Relaxed structures from a DFT study of interstitial Ag at the coherent twin boundary on (111) in Si (Fd-3m)

They can include metastable forms, forms that only their symmetry keeps from distorting, and reference structures, such as a clean host or a free molecule. Many lattices were held, and may come from another functional. Learned potentials proposed many of the starting structures, and made any amorphous part.

A periodic cell with the fault and a point defect at one site (1 Ag and 288 Si atoms, charge +1), relaxed in r2SCAN:
289
Lattice="11.54 -6.6626 0 0 13.3252 0 0 0 37.7229" pbc="T T T"
Ag 1.92 1.111 1.547
Si 9.597 -3.319 2.331
Si 7.713 0.005 2.334
Si 11.524 0.021 2.334
Si 5.784 3.343 2.331
Si 9.605 3.313 2.334
Si 3.857 6.683 2.334
Si 7.668 6.667 2.334
Si 1.92 9.977 2.331
Si 5.776 9.976 2.334
Si 3.956 -0.062 2.385
Si 1.92 3.463 2.385
Si 11.424 6.601 2.385
Si 9.623 -1.107 3.136
Si 7.687 2.215 3.136
Si 11.532 2.23 3.136
Si 5.759 5.556 3.136
Si 3.849 8.893 3.136
Si 7.694 8.878 3.136
Si 11.499 -4.417 3.163
Si 5.854 -1.158 3.168
Si 3.882 2.245 3.162
Si 9.527 5.505 3.169
Si 1.921 5.655 3.168
Si 1.921 12.174 3.163
Si 7.689 -4.44 5.492
Si 11.535 -4.439 5.512
Si 5.776 -1.114 5.516
Si 9.613 -1.106 5.492
Si 3.845 2.224 5.512
Si 7.691 2.223 5.492
Si 11.535 2.223 5.491
Si 9.603 5.549 5.516
Si 1.92 5.566 5.516
Si 5.766 5.556 5.491
Si 3.845 8.885 5.491
Si 1.92 12.215 5.512
Si 7.7 -2.224 6.288
Si 11.534 -2.213 6.282
Si 1.92 1.113 6.282
Si 5.772 1.113 6.283
Si 9.613 1.113 6.278
Si 3.846 4.449 6.283
Si 7.68 4.439 6.288
Si 11.534 4.44 6.283
Si 1.92 7.787 6.288
Si 5.767 7.776 6.278
Si 9.608 7.775 6.283
Si 3.846 11.102 6.283
Si 3.844 -2.219 8.635
Si 7.693 -2.221 8.638
Si 11.536 -2.217 8.635
Si 1.919 1.113 8.635
Si 5.768 1.112 8.635
Si 9.613 1.113 8.63
Si 3.843 4.446 8.635
Si 7.685 4.442 8.638
Si 11.534 4.443 8.635
Si 1.919 7.78 8.638
Si 5.766 7.776 8.63
Si 9.611 7.775 8.635
Si 11.535 -6.661 9.418
Si 5.768 -3.33 9.419
Si 9.615 -3.33 9.422
Si 3.844 0.002 9.418
Si 7.691 0.002 9.419
Si 11.536 0.004 9.419
Si 1.92 3.335 9.418
Si 5.764 3.332 9.422
Si 9.611 3.332 9.419
Si 3.843 6.667 9.419
Si 7.687 6.665 9.419
Si 1.919 9.999 9.422
Si 11.536 -6.66 11.791
Si 5.766 -3.329 11.792
Si 9.614 -3.329 11.794
Si 3.843 0.002 11.791
Si 7.69 0.003 11.792
Si 11.536 0.003 11.792
Si 1.919 3.334 11.791
Si 5.765 3.333 11.794
Si 9.612 3.333 11.792
Si 3.843 6.666 11.792
Si 7.689 6.665 11.792
Si 1.919 9.997 11.794
Si 9.612 -5.55 12.577
Si 3.843 -2.218 12.577
Si 7.689 -2.219 12.577
Si 11.536 -2.218 12.577
Si 1.919 1.113 12.576
Si 5.766 1.112 12.577
Si 9.612 1.113 12.578
Si 3.842 4.445 12.577
Si 7.689 4.444 12.577
Si 11.535 4.444 12.577
Si 1.919 7.776 12.577
Si 5.766 7.776 12.578
Si 9.613 -5.55 14.929
Si 3.843 -2.218 14.929
Si 7.689 -2.218 14.929
Si 11.536 -2.218 14.929
Si 1.919 1.113 14.928
Si 5.766 1.113 14.929
Si 9.613 1.113 14.929
Si 3.842 4.444 14.929
Si 7.689 4.444 14.929
Si 11.536 4.444 14.929
Si 1.919 7.776 14.929
Si 5.766 7.776 14.929
Si 7.689 -4.439 15.71
Si 11.536 -4.439 15.71
Si 1.919 -1.108 15.71
Si 5.766 -1.108 15.71
Si 9.613 -1.108 15.71
Si 3.842 2.223 15.71
Si 7.689 2.223 15.71
Si 11.536 2.223 15.71
Si 1.919 5.555 15.71
Si 5.766 5.555 15.71
Si 9.612 5.555 15.71
Si 3.842 8.886 15.71
Si 7.69 -4.439 18.064
Si 11.536 -4.44 18.064
Si 1.92 -1.108 18.064
Si 5.766 -1.108 18.064
Si 9.613 -1.108 18.064
Si 3.843 2.223 18.064
Si 7.689 2.223 18.064
Si 11.536 2.223 18.064
Si 1.92 5.554 18.064
Si 5.766 5.554 18.064
Si 9.613 5.554 18.064
Si 3.843 8.886 18.064
Si 11.536 -6.66 18.846
Si 5.766 -3.329 18.846
Si 9.613 -3.329 18.846
Si 3.843 0.002 18.846
Si 7.689 0.002 18.846
Si 11.536 0.002 18.846
Si 1.92 3.333 18.846
Si 5.766 3.333 18.846
Si 9.613 3.334 18.846
Si 3.843 6.665 18.846
Si 7.69 6.665 18.845
Si 1.92 9.996 18.846
Si 11.537 -6.661 21.2
Si 5.767 -3.329 21.199
Si 9.614 -3.33 21.2
Si 3.843 0.002 21.2
Si 7.69 0.002 21.199
Si 11.537 0.002 21.199
Si 1.92 3.333 21.2
Si 5.767 3.333 21.2
Si 9.614 3.333 21.199
Si 3.843 6.664 21.199
Si 7.69 6.664 21.199
Si 1.92 9.996 21.2
Si 9.613 -5.55 21.981
Si 3.843 -2.219 21.982
Si 7.69 -2.219 21.981
Si 11.537 -2.219 21.981
Si 1.92 1.112 21.982
Si 5.767 1.112 21.981
Si 9.613 1.112 21.98
Si 3.843 4.443 21.981
Si 7.69 4.444 21.981
Si 11.537 4.444 21.981
Si 1.92 7.775 21.981
Si 5.767 7.775 21.98
Si 9.614 -5.55 24.335
Si 3.844 -2.219 24.335
Si 7.69 -2.219 24.335
Si 11.537 -2.219 24.335
Si 1.92 1.112 24.335
Si 5.767 1.112 24.335
Si 9.614 1.112 24.334
Si 3.844 4.444 24.335
Si 7.69 4.444 24.335
Si 11.537 4.444 24.335
Si 1.92 7.775 24.335
Si 5.767 7.775 24.334
Si 7.69 -4.44 25.116
Si 11.537 -4.44 25.117
Si 1.92 -1.109 25.117
Si 5.767 -1.109 25.116
Si 9.614 -1.108 25.116
Si 3.844 2.223 25.116
Si 7.691 2.222 25.115
Si 11.537 2.222 25.115
Si 1.92 5.554 25.116
Si 5.767 5.554 25.116
Si 9.613 5.554 25.116
Si 3.844 8.885 25.116
Si 7.69 -4.44 27.467
Si 11.537 -4.44 27.469
Si 1.921 -1.109 27.469
Si 5.768 -1.109 27.468
Si 9.614 -1.107 27.467
Si 3.845 2.223 27.468
Si 7.692 2.223 27.467
Si 11.537 2.222 27.467
Si 1.921 5.554 27.468
Si 5.768 5.555 27.467
Si 9.614 5.554 27.468
Si 3.845 8.884 27.467
Si 9.612 -3.328 28.25
Si 5.769 3.334 28.25
Si 11.537 -6.661 28.253
Si 5.767 -3.329 28.254
Si 3.845 0.001 28.253
Si 7.69 0.002 28.254
Si 11.537 0.001 28.254
Si 1.921 3.334 28.253
Si 9.615 3.333 28.254
Si 3.844 6.664 28.254
Si 7.691 6.665 28.254
Si 1.921 9.993 28.25
Si 5.767 -3.329 30.627
Si 9.609 -3.326 30.621
Si 3.846 0.001 30.626
Si 7.691 0.003 30.627
Si 11.537 0.001 30.627
Si 1.921 3.335 30.626
Si 5.774 3.336 30.621
Si 9.615 3.333 30.627
Si 3.845 6.664 30.627
Si 7.691 6.665 30.627
Si 11.536 6.663 30.626
Si 1.921 9.989 30.621
Si 7.69 -4.439 31.413
Si 11.532 -4.436 31.4
Si 5.769 -1.109 31.414
Si 9.614 -1.107 31.413
Si 3.85 2.226 31.4
Si 7.693 2.223 31.413
Si 11.538 2.222 31.413
Si 1.921 5.555 31.414
Si 5.769 5.555 31.413
Si 9.614 5.554 31.414
Si 3.845 8.884 31.413
Si 1.921 12.21 31.4
Si 11.518 -4.428 33.75
Si 3.865 2.234 33.75
Si 1.921 12.194 33.75
Si 7.688 -4.438 33.765
Si 5.77 -1.11 33.767
Si 9.611 -1.106 33.765
Si 7.694 2.224 33.765
Si 11.537 2.22 33.766
Si 1.921 5.557 33.767
Si 5.771 5.556 33.765
Si 9.612 5.553 33.767
Si 3.845 8.882 33.766
Si 1.922 1.113 34.446
Si 3.849 -2.223 34.549
Si 11.536 -2.213 34.549
Si 5.774 1.111 34.549
Si 3.846 4.45 34.549
Si 11.534 4.44 34.549
Si 9.609 7.774 34.549
Si 7.692 -2.219 34.554
Si 9.615 1.113 34.554
Si 7.69 4.443 34.553
Si 1.921 7.776 34.554
Si 5.768 7.775 34.554
Si 1.921 1.113 36.775
Si 9.594 -5.539 36.904
Si 7.689 -2.218 36.909
Si 11.519 -2.206 36.904
Si 5.788 1.123 36.904
Si 9.614 1.113 36.909
Si 7.692 4.445 36.908
Si 11.536 4.422 36.904
Si 3.864 4.457 36.904
Si 1.921 7.774 36.909
Si 5.768 7.775 36.909
Si 3.846 11.084 36.904
Si 5.774 -3.333 37.701
Si 9.61 -3.326 37.701
Si 3.885 -0.021 37.671
Si 7.698 -0.001 37.701
Si 11.537 0.01 37.701
Si 5.772 3.336 37.701
Si 9.608 3.33 37.701
Si 1.921 3.381 37.67
Si 11.497 6.642 37.67
Si 3.845 6.672 37.701
Si 7.685 6.662 37.701
Si 1.921 9.991 37.701

A periodic cell with the fault and a point defect at one site (1 Ag and 288 Si atoms, charge +1), relaxed in r2SCAN:
289
Lattice="11.54 -6.6626 0 0 13.3252 0 0 0 37.7229" pbc="T T T"
Si 5.772 -3.332 0.001
Si 9.613 -3.329 -0.001
Si 3.867 -0.011 0.019
Si 7.696 0 0.001
Si 11.538 0.004 0.001
Si 5.772 3.334 -0.001
Si 9.613 3.33 0.001
Si 1.922 3.357 0.019
Si 3.846 6.668 0
Si 7.689 6.662 0.001
Si 11.518 6.652 0.019
Si 1.922 9.992 -0.001
Si 5.77 -3.331 2.356
Si 9.614 -3.329 2.354
Si 3.852 -0.002 2.37
Si 7.693 0.001 2.356
Si 11.538 0.003 2.356
Si 1.922 3.34 2.37
Si 5.77 3.333 2.354
Si 9.614 3.332 2.356
Si 3.846 6.666 2.355
Si 7.69 6.664 2.356
Si 11.532 6.66 2.37
Si 1.922 9.994 2.354
Si 7.693 -4.441 3.138
Si 11.536 -4.439 3.14
Si 5.775 -1.113 3.145
Si 9.616 -1.109 3.138
Si 3.848 2.224 3.14
Si 7.692 2.222 3.138
Si 11.538 2.223 3.138
Si 9.609 5.55 3.145
Si 1.922 5.561 3.145
Si 5.768 5.554 3.138
Si 3.846 8.886 3.138
Si 1.922 12.213 3.14
Si 7.692 -4.441 5.493
Si 11.538 -4.44 5.494
Si 1.922 -1.11 5.494
Si 5.771 -1.111 5.497
Si 9.616 -1.109 5.493
Si 3.846 2.223 5.494
Si 7.692 2.222 5.493
Si 11.539 2.222 5.492
Si 1.922 5.556 5.497
Si 5.768 5.553 5.493
Si 9.613 5.552 5.497
Si 3.846 8.885 5.493
Si 9.615 -5.551 6.275
Si 3.846 -2.22 6.275
Si 7.694 -2.221 6.276
Si 11.539 -2.219 6.275
Si 1.922 1.112 6.274
Si 5.77 1.111 6.275
Si 9.616 1.112 6.274
Si 3.846 4.444 6.275
Si 7.69 4.442 6.276
Si 11.538 4.442 6.275
Si 1.922 7.777 6.276
Si 5.769 7.774 6.274
Si 9.616 -5.551 8.627
Si 3.846 -2.22 8.627
Si 7.693 -2.221 8.628
Si 1.922 1.111 8.626
Si 5.769 1.111 8.627
Si 9.616 1.111 8.626
Si -0.001 4.443 8.627
Si 3.846 4.442 8.627
Si 7.692 4.442 8.627
Si 1.922 7.775 8.627
Si 5.769 7.774 8.626
Si -0.001 11.105 8.627
Si 5.77 -3.331 9.411
Si 9.616 -3.331 9.412
Si -0.001 0.001 9.411
Si 3.846 0.001 9.411
Si 7.693 0.001 9.411
Si 1.923 3.332 9.411
Si 5.769 3.332 9.412
Si 9.616 3.332 9.411
Si -0.001 6.664 9.411
Si 3.846 6.664 9.411
Si 7.692 6.663 9.411
Si 1.923 9.995 9.412
Si 5.77 -3.331 11.784
Si 9.617 -3.331 11.784
Si 0 0 11.784
Si 3.847 0 11.783
Si 7.694 0 11.784
Si 1.924 3.331 11.783
Si 5.77 3.331 11.785
Si 9.617 3.331 11.784
Si 0 6.663 11.784
Si 3.847 6.663 11.784
Si 7.693 6.663 11.784
Si 1.924 9.994 11.784
Si 9.617 -5.552 12.568
Si 3.847 -2.221 12.568
Si 7.693 -2.221 12.568
Si 1.924 1.11 12.568
Si 5.77 1.11 12.568
Si 9.617 1.11 12.568
Si 0 4.441 12.568
Si 3.847 4.441 12.568
Si 7.694 4.442 12.568
Si 1.924 7.773 12.568
Si 5.77 7.773 12.569
Si 0 11.104 12.568
Si 9.618 -5.553 14.92
Si 3.848 -2.221 14.92
Si 7.694 -2.221 14.92
Si 1.925 1.11 14.92
Si 5.771 1.11 14.92
Si 9.618 1.11 14.92
Si 0.001 4.441 14.92
Si 3.848 4.441 14.92
Si 7.695 4.441 14.92
Si 1.925 7.772 14.92
Si 5.771 7.773 14.92
Si 0.001 11.104 14.92
Si 7.695 -4.442 15.701
Si 1.924 -1.111 15.701
Si 5.771 -1.111 15.701
Si 9.618 -1.111 15.701
Si 0.001 2.22 15.701
Si 3.848 2.22 15.701
Si 7.694 2.22 15.701
Si 1.925 5.551 15.701
Si 5.771 5.551 15.701
Si 9.618 5.552 15.701
Si 0.001 8.883 15.701
Si 3.848 8.883 15.701
Si 7.695 -4.442 18.054
Si 1.925 -1.111 18.055
Si 5.771 -1.111 18.054
Si 9.618 -1.111 18.054
Si 0.002 2.22 18.055
Si 3.848 2.22 18.055
Si 7.695 2.22 18.054
Si 1.925 5.551 18.054
Si 5.772 5.551 18.054
Si 9.619 5.552 18.054
Si 0.002 8.883 18.054
Si 3.848 8.883 18.054
Si 5.771 -3.332 18.835
Si 9.618 -3.332 18.836
Si 0.002 -0.001 18.837
Si 3.848 -0.001 18.837
Si 7.695 -0.001 18.835
Si 1.925 3.33 18.837
Si 5.772 3.33 18.836
Si 9.618 3.331 18.835
Si 0.002 6.661 18.835
Si 3.848 6.661 18.835
Si 7.695 6.662 18.835
Si 1.925 9.993 18.836
Si 5.772 -3.332 21.188
Si 9.619 -3.332 21.19
Si 0.002 -0.001 21.191
Si 3.848 -0.001 21.191
Si 7.695 -0.001 21.188
Si 1.925 3.33 21.191
Si 5.772 3.331 21.19
Si 9.619 3.331 21.188
Si 0.002 6.662 21.188
Si 3.848 6.661 21.189
Si 7.696 6.662 21.189
Si 1.925 9.993 21.19
Si 9.618 -5.553 21.972
Si 3.849 -2.222 21.972
Si 7.695 -2.222 21.971
Si 1.925 1.11 21.975
Si 5.772 1.109 21.972
Si 9.618 1.11 21.967
Si 0.002 4.441 21.972
Si 3.848 4.441 21.972
Si 7.695 4.441 21.971
Si 1.925 7.772 21.971
Si 5.772 7.772 21.967
Si 0.002 11.103 21.972
Si 9.617 -5.553 24.326
Si 3.85 -2.223 24.326
Si 7.695 -2.221 24.324
Si 1.925 1.11 24.33
Si 5.773 1.109 24.326
Si 9.618 1.11 24.319
Si 0.002 4.443 24.326
Si 3.849 4.443 24.326
Si 7.695 4.441 24.324
Si 1.925 7.772 24.324
Si 5.772 7.772 24.319
Si 0.001 11.103 24.326
Si 5.773 -1.112 25.108
Si 9.617 -1.108 25.104
Si -0.001 2.222 25.107
Si 3.851 2.222 25.107
Si 7.698 2.22 25.104
Si 1.925 5.553 25.108
Si 5.773 5.554 25.104
Si 9.617 5.551 25.108
Si 0 8.881 25.104
Si 3.85 8.881 25.104
Si 7.692 8.882 25.104
Si 1.925 12.211 25.107
Si 11.537 -4.439 27.46
Si 5.775 -1.113 27.46
Si 9.616 -1.103 27.456
Si 3.853 2.223 27.46
Si 7.703 2.218 27.456
Si 11.537 2.214 27.456
Si 9.615 5.55 27.46
Si 1.925 5.556 27.46
Si 5.774 5.559 27.456
Si 3.854 8.877 27.456
Si 7.687 8.881 27.456
Si 1.925 12.21 27.46
Si 9.607 -3.325 28.229
Si 0.001 0 28.232
Si 3.848 0 28.233
Si 1.925 3.331 28.233
Si 5.783 3.337 28.229
Si 1.925 9.981 28.229
Si 5.769 -3.332 28.253
Si 7.694 0.002 28.253
Si 9.621 3.33 28.253
Si 0 6.66 28.253
Si 3.85 6.66 28.253
Si 7.696 6.665 28.253
Si 9.532 -3.282 30.596
Si 3.885 -0.022 30.6
Si 7.692 0.008 30.627
Si 11.535 -0.007 30.627
Si 9.625 3.33 30.627
Si 1.924 3.375 30.6
Si 5.855 3.38 30.596
Si 11.503 6.641 30.6
Si 3.853 6.656 30.627
Si 7.697 6.671 30.627
Si 1.924 9.896 30.596
Si 5.762 9.993 30.627
Si 11.431 -4.378 31.383
Si 5.788 -1.12 31.435
Si 9.609 -1.09 31.433
Si 7.716 2.219 31.433
Si 11.527 2.203 31.433
Si 3.957 2.284 31.384
Si 9.601 5.543 31.434
Si 1.924 5.572 31.435
Si 5.78 5.573 31.433
Si 3.861 8.866 31.433
Si 7.672 8.881 31.433
Si 1.924 12.088 31.383
Ag 1.923 1.11 32.244
Si 7.686 -4.438 33.787
Si 11.499 -4.418 33.822
Si 5.775 -1.113 33.786
Si 9.61 -1.106 33.787
Si 3.887 2.245 33.822
Si 7.699 2.225 33.787
Si 11.539 2.214 33.787
Si 9.611 5.55 33.786
Si 1.923 5.559 33.786
Si 5.776 5.557 33.787
Si 3.847 8.877 33.787
Si 1.923 12.168 33.822
Si 3.866 -2.233 34.584
Si 7.695 -2.221 34.579
Si 11.539 -2.197 34.584
Si 5.79 1.1 34.584
Si 9.616 1.111 34.578
Si 7.691 4.441 34.579
Si 11.52 4.43 34.584
Si 3.848 4.466 34.584
Si 1.923 7.776 34.579
Si 5.77 7.774 34.578
Si 9.596 7.763 34.584
Si 1.923 1.111 34.725
Si 7.691 -2.219 36.935
Si 11.535 -2.215 36.94
Si 5.775 1.113 36.94
Si 9.616 1.112 36.935
Si 3.85 4.448 36.94
Si 7.693 4.444 36.935
Si 11.537 4.437 36.94
Si 1.922 7.773 36.935
Si 5.769 7.774 36.935
Si 9.61 7.776 36.94
Si 3.847 11.099 36.94
Si 1.922 1.111 37.051

A periodic cell with the fault and a point defect at one site (1 Ag and 288 Si atoms, charge +1), relaxed in r2SCAN:
289
Lattice="11.54 -6.6626 0 0 13.3252 0 0 0 37.7229" pbc="T T T"
Si 11.537 -6.66 0.003
Si 5.77 -3.329 0.002
Si 9.617 -3.329 0.004
Si 3.846 0.003 0.003
Si 7.693 0.003 0.002
Si 11.538 0.005 0.003
Si 1.922 3.336 0.003
Si 5.767 3.334 0.004
Si 9.613 3.334 0.002
Si 3.845 6.668 0.002
Si 7.69 6.666 0.002
Si 1.922 9.999 0.004
Si 11.538 -6.661 2.357
Si 5.769 -3.329 2.357
Si 9.616 -3.33 2.358
Si 3.846 0.002 2.357
Si 7.693 0.002 2.357
Si 11.539 0.003 2.357
Si 1.922 3.334 2.357
Si 5.768 3.333 2.358
Si 9.615 3.333 2.357
Si 3.846 6.666 2.357
Si 7.692 6.665 2.357
Si 1.922 9.997 2.358
Si 7.693 -4.44 3.139
Si 1.922 -1.108 3.14
Si 5.77 -1.108 3.139
Si 9.616 -1.108 3.139
Si 0 2.223 3.14
Si 3.845 2.223 3.14
Si 7.692 2.222 3.139
Si 11.539 2.223 3.139
Si 1.922 5.555 3.139
Si 5.769 5.554 3.139
Si 9.615 5.554 3.139
Si 3.846 8.886 3.139
Si 7.693 -4.441 5.493
Si 1.923 -1.11 5.493
Si 5.77 -1.11 5.493
Si 9.617 -1.11 5.493
Si 0 2.221 5.494
Si 3.846 2.221 5.494
Si 7.693 2.221 5.493
Si 1.923 5.553 5.493
Si 5.77 5.553 5.493
Si 9.616 5.553 5.493
Si 0 8.884 5.493
Si 3.847 8.884 5.493
Si 9.617 -5.552 6.274
Si 3.847 -2.22 6.274
Si 7.694 -2.22 6.274
Si 1.924 1.111 6.275
Si 5.77 1.111 6.275
Si 9.617 1.111 6.275
Si 0 4.442 6.275
Si 3.847 4.442 6.274
Si 7.693 4.442 6.274
Si 1.924 7.774 6.274
Si 5.77 7.774 6.275
Si 0 11.105 6.275
Si 9.618 -5.554 8.627
Si 3.848 -2.222 8.627
Si 7.695 -2.222 8.627
Si 1.925 1.109 8.627
Si 5.771 1.109 8.627
Si 9.618 1.109 8.627
Si 0.001 4.441 8.627
Si 3.848 4.441 8.626
Si 7.694 4.44 8.627
Si 1.925 7.772 8.627
Si 5.771 7.772 8.627
Si 0.001 11.103 8.627
Si 5.772 -3.333 9.412
Si 9.618 -3.333 9.412
Si 0.001 -0.001 9.412
Si 3.848 -0.001 9.412
Si 7.695 -0.001 9.412
Si 1.925 3.33 9.412
Si 5.771 3.33 9.412
Si 9.618 3.33 9.412
Si 0.002 6.661 9.412
Si 3.848 6.661 9.412
Si 7.695 6.661 9.412
Si 1.925 9.993 9.412
Si 5.772 -3.334 11.785
Si 9.619 -3.334 11.785
Si 0.002 -0.002 11.785
Si 3.849 -0.002 11.785
Si 7.696 -0.002 11.785
Si 1.926 3.329 11.784
Si 5.772 3.329 11.785
Si 9.619 3.329 11.785
Si 0.002 6.66 11.785
Si 3.849 6.66 11.785
Si 7.695 6.66 11.785
Si 1.926 9.992 11.785
Si 7.695 -2.224 12.57
Si 1.925 1.108 12.569
Si 5.772 1.108 12.57
Si 9.619 1.108 12.57
Si 0.002 4.439 12.57
Si 3.849 4.439 12.57
Si 7.695 4.439 12.57
Si 1.925 7.771 12.57
Si 5.772 7.77 12.57
Si 9.619 7.77 12.57
Si 0.002 11.102 12.57
Si 3.849 11.102 12.57
Si 7.697 -2.224 14.922
Si 1.926 1.107 14.921
Si 5.773 1.107 14.922
Si 9.62 1.107 14.922
Si 0.003 4.438 14.922
Si 3.849 4.438 14.922
Si 7.696 4.438 14.922
Si 1.926 7.77 14.922
Si 5.773 7.77 14.922
Si 9.62 7.77 14.922
Si 0.003 11.101 14.922
Si 3.85 11.101 14.922
Si 5.773 -1.114 15.704
Si 9.62 -1.114 15.703
Si 0.003 2.217 15.703
Si 3.849 2.217 15.703
Si 7.696 2.217 15.703
Si 1.926 5.549 15.704
Si 5.772 5.549 15.703
Si 9.619 5.549 15.704
Si 0.003 8.88 15.703
Si 3.849 8.88 15.703
Si 7.696 8.88 15.703
Si 1.926 12.211 15.703
Si 1.926 -1.113 18.057
Si 5.773 -1.114 18.058
Si 9.62 -1.114 18.057
Si 0.003 2.217 18.057
Si 3.849 2.217 18.057
Si 7.696 2.217 18.057
Si 1.926 5.549 18.058
Si 5.772 5.549 18.057
Si 9.619 5.549 18.058
Si 0.003 8.88 18.057
Si 3.85 8.88 18.057
Si 7.696 8.88 18.057
Si 9.62 -3.335 18.838
Si 3.849 -0.004 18.839
Si 7.696 -0.004 18.84
Si 1.926 3.328 18.84
Si 5.772 3.327 18.838
Si 9.619 3.327 18.84
Si 0.002 6.66 18.84
Si 3.849 6.66 18.84
Si 7.695 6.659 18.84
Si 1.926 9.991 18.839
Si 5.773 9.99 18.84
Si 0.002 13.322 18.84
Si 9.62 -3.334 21.192
Si 3.849 -0.003 21.194
Si 7.696 -0.003 21.194
Si 1.925 3.33 21.194
Si 5.77 3.328 21.192
Si 9.617 3.328 21.194
Si 0.001 6.662 21.194
Si 3.849 6.662 21.194
Si 7.694 6.66 21.194
Si 1.925 9.993 21.192
Si 5.773 9.991 21.194
Si 0.001 13.322 21.194
Si 3.85 -2.224 21.975
Si 7.697 -2.225 21.974
Si 1.925 1.108 21.974
Si 5.772 1.107 21.975
Si 9.618 1.108 21.979
Si 0.002 4.441 21.975
Si 3.848 4.441 21.975
Si 7.692 4.438 21.974
Si 1.925 7.774 21.975
Si 5.772 7.771 21.979
Si 9.617 7.77 21.975
Si 0 11.101 21.975
Si 7.701 -2.226 24.328
Si 11.539 -2.217 24.33
Si 1.924 1.11 24.328
Si 5.775 1.109 24.33
Si 9.617 1.11 24.334
Si 3.849 4.446 24.33
Si 7.687 4.437 24.328
Si 11.538 4.437 24.33
Si 1.924 7.781 24.328
Si 5.771 7.773 24.334
Si 9.612 7.772 24.33
Si 3.85 11.1 24.33
Si 11.539 -4.442 25.101
Si 5.777 -1.115 25.103
Si 9.617 -1.11 25.12
Si 3.848 2.221 25.101
Si 7.694 2.219 25.119
Si 9.61 5.548 25.103
Si 1.924 5.559 25.103
Si 5.77 5.553 25.119
Si -0.001 8.882 25.119
Si 3.848 8.883 25.119
Si 7.693 8.882 25.12
Si 1.923 12.212 25.101
Si 11.52 -4.429 27.453
Si 5.828 -1.143 27.452
Si 9.623 -1.11 27.473
Si 3.866 2.233 27.453
Si 7.689 2.216 27.473
Si 11.536 2.228 27.473
Si 9.558 5.519 27.452
Si 1.923 5.621 27.452
Si 5.763 5.553 27.473
Si 3.849 8.891 27.473
Si 7.697 8.879 27.473
Si 1.923 12.193 27.452
Si 3.913 -0.038 28.23
Si 1.923 3.41 28.23
Si 11.472 6.625 28.23
Si 9.61 -3.327 28.273
Si 7.709 0.001 28.273
Si 11.531 0.014 28.273
Si 5.775 3.336 28.273
Si 9.608 3.318 28.273
Si 3.855 6.677 28.273
Si 7.677 6.664 28.273
Si 1.922 9.988 28.272
Si 5.777 9.981 28.273
Ag 1.923 1.111 29.46
Si 9.609 -3.326 30.647
Si 7.708 0.003 30.647
Si 11.53 0.016 30.647
Si 5.775 3.337 30.647
Si 9.608 3.32 30.647
Si 3.854 6.679 30.647
Si 7.676 6.666 30.647
Si 1.922 9.989 30.647
Si 5.776 9.982 30.647
Si 3.912 -0.036 30.69
Si 1.922 3.41 30.69
Si 11.473 6.626 30.69
Si 9.623 -1.109 31.447
Si 7.688 2.218 31.447
Si 11.536 2.23 31.447
Si 5.762 5.554 31.447
Si 3.848 8.893 31.446
Si 7.696 8.88 31.447
Si 11.52 -4.427 31.467
Si 5.827 -1.141 31.467
Si 3.866 2.235 31.467
Si 9.558 5.521 31.467
Si 1.922 5.622 31.467
Si 1.923 12.194 31.467
Si 7.69 -4.439 33.8
Si 11.536 -4.437 33.819
Si 1.921 -1.109 33.819
Si 5.775 -1.111 33.816
Si 9.615 -1.106 33.8
Si 3.846 2.225 33.819
Si 7.692 2.224 33.8
Si 11.536 2.224 33.8
Si 1.921 5.563 33.816
Si 5.768 5.557 33.8
Si 9.608 5.552 33.816
Si 3.846 8.887 33.8
Si 9.61 -5.549 34.59
Si 3.848 -2.221 34.59
Si 7.699 -2.221 34.591
Si 11.536 -2.213 34.59
Si 1.922 1.114 34.592
Si 5.773 1.113 34.59
Si 9.615 1.114 34.585
Si 7.684 4.441 34.591
Si 11.535 4.442 34.59
Si 3.847 4.45 34.59
Si 1.921 7.785 34.591
Si 5.768 7.777 34.585
Si 9.614 -5.55 36.944
Si 3.846 -2.218 36.944
Si 7.694 -2.219 36.945
Si 11.538 -2.216 36.944
Si 1.921 1.114 36.946
Si 5.769 1.113 36.944
Si 9.615 1.114 36.94
Si 3.845 4.447 36.944
Si 7.689 4.444 36.945
Si 11.536 4.444 36.944
Si 1.921 7.78 36.945
Si 5.768 7.777 36.94
